Relaxed point defects in Ti3MoN4 (I-43m)

Each is one defect in a periodic cell, named by the atoms that it adds and removes. Nearby atoms may have rearranged, and its site needn't be the most stable one. Unless it was free, the lattice is the bulk crystal's, which may come from another functional.

One N vacancy (Mo8N31Ti24), relaxed in r2SCAN:
63
Lattice="0 0 -8.5171 0 8.5171 0 8.5171 8.5171 -8.5171" pbc="T T T"
Mo 7.61 9.626 -15.925
Ti 7.431 7.431 -13.854
Ti 7.455 11.661 -13.89
N 7.461 9.572 -13.783
N 7.539 13.826 -13.829
N 7.469 7.469 -11.817
N 5.318 5.318 -11.716
Ti 5.373 7.442 -11.661
N 5.313 9.47 -11.721
Ti 7.394 9.625 -11.732
N 7.539 11.723 -11.725
Ti 7.442 13.89 -11.661
Mo 5.432 11.582 -11.602
Mo 7.31 7.31 -9.724
Ti 3.144 3.144 -9.579
Ti 5.373 5.373 -9.593
Ti 3.18 7.431 -9.603
N 5.217 7.469 -9.565
N 3.251 9.572 -9.573
Ti 5.303 9.625 -9.64
N 7.443 9.561 -9.591
Ti 7.431 11.697 -9.603
N 7.469 13.734 -9.565
N 3.205 5.309 -9.495
N 5.309 11.723 -9.495
Mo 1.109 1.109 -9.424
N 5.313 5.313 -7.564
N 3.207 3.207 -7.548
Ti 3.214 5.295 -7.461
N 7.443 7.443 -7.473
N 3.251 7.461 -7.462
Ti 5.295 11.731 -7.461
N 7.461 11.768 -7.462
Ti 1.1 3.205 -7.417
N 1.073 5.33 -7.444
Ti 5.303 7.394 -7.409
Mo 1.109 7.61 -7.408
Ti 3.205 9.617 -7.417
N 5.33 9.59 -7.444
Ti 7.394 13.82 -7.409
Mo 5.432 5.432 -5.452
Mo 3.069 3.069 -5.448
Ti 3.144 7.455 -5.373
Ti 1.1 1.1 -5.312
N 0.969 3.207 -5.31
Ti 1.056 5.295 -5.303
N 3.178 5.327 -5.339
N 1.055 7.461 -5.266
N 5.309 7.539 -5.312
N 3.207 9.486 -5.31
Ti 5.295 9.573 -5.303
N 5.327 11.695 -5.339
N 1.073 1.073 -3.187
Ti 1.056 3.214 -3.222
N 3.178 3.178 -3.19
N 0.953 5.313 -3.204
Ti 1.108 7.394 -3.214
N 3.205 7.539 -3.208
Ti 3.214 9.573 -3.222
Mo 3.065 5.432 -3.085
N 1.055 3.251 -1.056
Ti 1.108 5.303 -1.123
N 1.044 7.443 -1.074
